Relaxed point defects in Ag2MgGeO4 (I-4)

Each is one defect in a periodic cell, named by the atoms that it adds and removes. Nearby atoms may have rearranged, and its site needn't be the most stable one. Unless it was free, the lattice is the bulk crystal's, which may come from another functional.

One Mg vacancy (Ag16Ge8Mg7O32, net moment 2 μB), relaxed in r2SCAN:
63
Lattice="-10.1109 0 0 5.0554 5.0554 8.5951 0 20.2218 17.1903" pbc="T T T"
Ag -5.055 0 0
O -3.344 1.184 1.121
O -8.443 1.172 1.162
Ag 0.153 2.119 2.836
Ag -2.54 2.583 4.06
Mg -5.055 5.055 4.298
Mg 0 5.055 4.298
O -5.764 3.64 5.404
O -0.886 3.771 5.476
O -9.225 6.34 5.476
Ge 0.029 7.536 6.445
Ag 2.576 5.011 6.511
Ag -2.576 5.1 6.511
O -8.939 8.443 7.433
O -3.919 8.431 7.416
O -6.292 6.775 7.456
O -1.184 6.767 7.474
Ag -5.055 5.055 8.527
Mg -2.599 7.586 8.564
Mg -7.58 7.654 8.626
Ag -5.055 10.111 8.595
Ag 0 10.111 8.663
O -1.719 8.874 9.734
O -8.392 11.348 9.734
O -6.736 8.974 9.774
O -3.375 11.247 9.774
Ag 0.045 7.631 10.68
Ge -2.593 10.022 10.737
Ge -7.517 10.2 10.737
Ag -5.208 13.047 11.432
O -3.759 9.164 11.756
O 1.416 9.402 11.786
O -1.416 10.819 11.786
O -6.352 11.058 11.756
Ag -2.516 12.583 12.655
Mg 0 15.166 12.892
Ag 2.472 12.627 13.131
O -5.813 13.679 13.895
O 0.709 11.527 13.999
O -0.947 13.87 14.029
O -9.164 16.463 14.029
Ag -2.936 15.014 14.354
Ag -7.175 15.319 14.354
Ge -0.089 12.704 15.049
Ge -10.022 17.628 15.049
O -6.227 16.835 16.028
O -1.137 16.847 16.011
O -8.874 18.503 16.051
O -3.872 18.51 16.069
Mg 2.524 17.623 17.221
Mg -2.457 17.691 17.16
O -6.767 19.038 18.311
O -1.668 19.05 18.353
Ag 5.011 17.646 19.275
Ge -2.574 20.193 19.34
Ge -7.536 20.251 19.34
O -3.771 19.335 20.31
O -6.34 21.108 20.31
O 1.487 19.464 20.485
O -1.487 20.979 20.485
Ag 2.583 22.761 21.726
O 0.758 21.709 22.491
Ge -0.029 22.796 23.635
